Relaxed structures: P63/mmc Ti2AlN(0001) on P-3m1 Er2O2Se(0001)

7 cells of Ti2AlN(0001) on 4 of Er2O2Se(0001), with [1-540] along [11-20]; the film is strained by −4.3% and −4.3% in the plane and +2.5% along its normal. The learned potential PET-MAD placed the film on the substrate, for up to three pairs of terminations. DFT then relaxed up to 6 Å on each side of the interface, with the rest of the substrate held and the rest of the film rigid, and the same atoms of each slab alone.

The interface (14 Al, 24 Er, 14 N, 24 O, 12 Se and 28 Ti atoms), relaxed in r2SCAN+rVV10:
116
Lattice="7.5344 0 0 -3.7672 6.5249 0 0 0 46.08" pbc="T T F"
O 0 2.175 6.872
O 3.767 2.175 6.872
O -1.883 5.437 6.872
O 1.884 5.437 6.872
Er 1.882 1.087 7.457
Er 5.65 1.087 7.457
Er -0.001 4.349 7.457
Er 3.766 4.349 7.457
Se 0 0.002 9.461
Se 3.767 0.002 9.461
Se -1.884 3.264 9.461
Se 1.883 3.264 9.461
Er -0.004 2.174 11.464
Er 3.764 2.174 11.464
Er -1.887 5.436 11.464
Er 1.88 5.436 11.464
O 1.884 1.087 12.056
O 5.651 1.087 12.056
O 0 4.35 12.056
O 3.767 4.35 12.056
O 0 2.175 13.74
O 3.767 2.175 13.74
O -1.884 5.438 13.74
O 1.884 5.438 13.74
Er 1.884 1.087 14.296
Er 5.651 1.087 14.296
Er 0 4.35 14.296
Er 3.767 4.35 14.296
Se 0 0 16.254
Se 3.767 0 16.254
Se -1.884 3.263 16.254
Se 1.884 3.263 16.254
Er 0 2.175 18.211
Er 3.767 2.175 18.211
Er -1.884 5.438 18.211
Er 1.884 5.438 18.211
O 1.884 1.087 18.768
O 5.651 1.087 18.768
O 0 4.35 18.768
O 3.767 4.35 18.768
O 0 2.175 20.451
O 3.767 2.175 20.451
O -1.884 5.438 20.451
O 1.884 5.438 20.451
Er 1.876 1.077 21.015
Er 5.652 1.087 21.011
Er -0.005 4.345 20.999
Er 3.762 4.355 21.008
Se -1.906 3.303 22.996
Se 1.878 3.281 22.956
Se 0.038 6.477 22.951
Se 3.71 6.487 23.016
Er 3.744 2.102 24.788
Er 0.007 2.211 24.836
Er -1.809 5.595 24.927
Er 1.838 5.328 25.021
O 1.75 1.175 25.504
O -0.016 4.233 25.994
O 4.164 0.403 26.213
O 2.881 3.53 26.168
Ti 0.953 0.983 27.455
Ti -1.148 3.015 27.549
Ti 4.097 4.768 27.482
Ti 5.809 0.22 27.571
Ti 3.658 2.043 27.618
Ti 1.478 3.874 27.604
Ti -0.582 5.705 27.608
N 2.573 0.763 28.725
N 3.656 6.349 28.735
N 5.265 1.736 28.757
N 0.429 2.611 28.764
N 3.105 3.578 28.819
N -1.747 4.508 28.755
N 0.986 5.438 28.806
Ti -0.655 1.392 29.945
Ti -2.267 6.058 29.934
Ti 4.193 0.47 29.982
Ti 2.032 2.307 29.967
Ti 4.737 3.264 29.974
Ti -0.119 4.178 29.986
Ti 2.587 5.128 29.979
Al 5.804 0.151 32.242
Al 0.961 1.083 32.242
Al 3.652 2.015 32.242
Al -1.192 2.947 32.242
Al 1.499 3.88 32.242
Al 4.19 4.812 32.242
Al -0.654 5.744 32.242
Ti 4.19 0.458 34.49
Ti -0.654 1.39 34.49
Ti 2.037 2.322 34.49
Ti 4.728 3.254 34.49
Ti -0.115 4.186 34.49
Ti 2.575 5.119 34.49
Ti -2.268 6.051 34.49
N 2.576 0.768 35.694
N 5.266 1.7 35.694
N 0.423 2.633 35.694
N 3.114 3.565 35.694
N -1.73 4.497 35.694
N 0.961 5.429 35.694
N 3.652 6.361 35.694
Ti 5.806 0.145 36.9
Ti 0.963 1.077 36.9
Ti 3.654 2.009 36.9
Ti -1.19 2.941 36.9
Ti 1.501 3.873 36.9
Ti 4.192 4.806 36.9
Ti -0.651 5.738 36.9
Al 4.193 0.452 39.158
Al -0.651 1.384 39.158
Al 2.04 2.316 39.158
Al 4.731 3.248 39.158
Al -0.112 4.18 39.158
Al 2.578 5.112 39.158
Al -2.265 6.044 39.158

The strained slab of P63/mmc Ti2AlN(0001) alone (14 Al, 14 N and 28 Ti atoms), relaxed in r2SCAN+rVV10:
56
Lattice="7.5344 0 0 -3.7672 6.5249 0 0 0 25.6" pbc="T T F"
Ti 5.766 0.138 7.009
Ti 0.923 1.07 7.008
Ti 3.614 2.002 7.009
Ti -1.23 2.935 7.008
Ti 1.461 3.867 7.008
Ti 4.152 4.799 7.008
Ti -0.692 5.731 7.008
N 2.538 0.76 8.192
N 5.229 1.692 8.192
N 0.385 2.624 8.192
N 3.076 3.556 8.192
N -1.768 4.488 8.192
N 0.923 5.421 8.192
N 3.614 6.353 8.192
Ti 4.153 0.45 9.395
Ti -0.691 1.382 9.395
Ti 2 2.314 9.395
Ti 4.691 3.246 9.395
Ti -0.153 4.178 9.395
Ti 2.538 5.11 9.395
Ti -2.305 6.042 9.395
Al 5.766 0.142 11.677
Al 0.922 1.074 11.677
Al 3.613 2.006 11.677
Al -1.23 2.938 11.677
Al 1.46 3.87 11.677
Al 4.151 4.803 11.677
Al -0.692 5.735 11.677
Ti 4.151 0.449 13.925
Ti -0.692 1.381 13.925
Ti 1.999 2.313 13.925
Ti 4.689 3.245 13.925
Ti -0.154 4.177 13.925
Ti 2.537 5.109 13.925
Ti -2.307 6.041 13.925
N 2.537 0.759 15.129
N 5.228 1.691 15.129
N 0.384 2.623 15.129
N 3.075 3.555 15.129
N -1.768 4.488 15.129
N 0.922 5.42 15.129
N 3.613 6.352 15.129
Ti 5.768 0.136 16.334
Ti 0.924 1.068 16.334
Ti 3.615 2 16.334
Ti -1.228 2.932 16.334
Ti 1.463 3.864 16.334
Ti 4.153 4.796 16.334
Ti -0.69 5.728 16.334
Al 4.154 0.442 18.593
Al -0.689 1.375 18.593
Al 2.002 2.307 18.593
Al 4.692 3.239 18.593
Al -0.151 4.171 18.593
Al 2.54 5.103 18.593
Al -2.304 6.035 18.593
